Relaxed structures: Au8Al3 with Pt on 13 of 32 Au sites and Ga on 1 of 12 Al sites

The cell and atoms relaxed within their starting symmetry. The learned potential PET-MAD chose the sites of any additives.

The crystal (Al11Au19GaPt13), relaxed in r2SCAN:
44
Lattice="7.5013 0.0241 -0.0117 3.771 6.4721 -0.075 3.737 2.0251 14.6891" pbc="T T T"
Al 7.441 4.42 0.278
Au 10.108 4.292 0.636
Pt 2.442 0.163 0.736
Pt 6.158 2.169 0.707
Au 8.693 6.208 2.129
Pt 3.679 2.331 2.237
Au 5.665 4.414 2.447
Au 11.53 6.745 2.414
Au 8.251 3.133 2.516
Al 6.392 6.834 3.374
Al 5.903 2.001 3.484
Al 10.211 3.961 3.968
Au 7.757 5.016 4.685
Pt 10.185 6.369 4.748
Pt 3.828 1.895 5.036
Au 8.512 1.822 5.068
Au 5.013 4.502 5.16
Au 6.104 2.119 6.586
Pt 9.895 4.169 6.555
Pt 6.383 6.468 6.652
Al 11.36 6.35 6.983
Al 7.462 4.228 7.206
Al 3.606 2.172 7.602
Pt 8.59 2.075 8.036
Pt 5.056 4.33 8.076
Au 8.843 6.32 8.054
Pt 11.139 6.576 9.545
Au 10.147 3.889 9.604
Au 6.461 6.659 9.562
Au 7.361 3.798 9.817
Au 5 2.128 9.884
Al 4.918 4.692 10.773
Al 9.013 6.255 10.989
Al 8.544 1.811 11.075
Pt 6.951 5.222 12.15
Au 7.16 8.006 12.054
Pt 11.215 6.355 12.341
Au 6.314 2.43 12.402
Au 9.61 4.04 12.361
Au 12.321 4.33 13.839
Au 8.795 6.468 13.924
Pt 12.488 8.354 13.863
Al 7.53 4.075 14.35
Ga 11.179 2.158 14.637
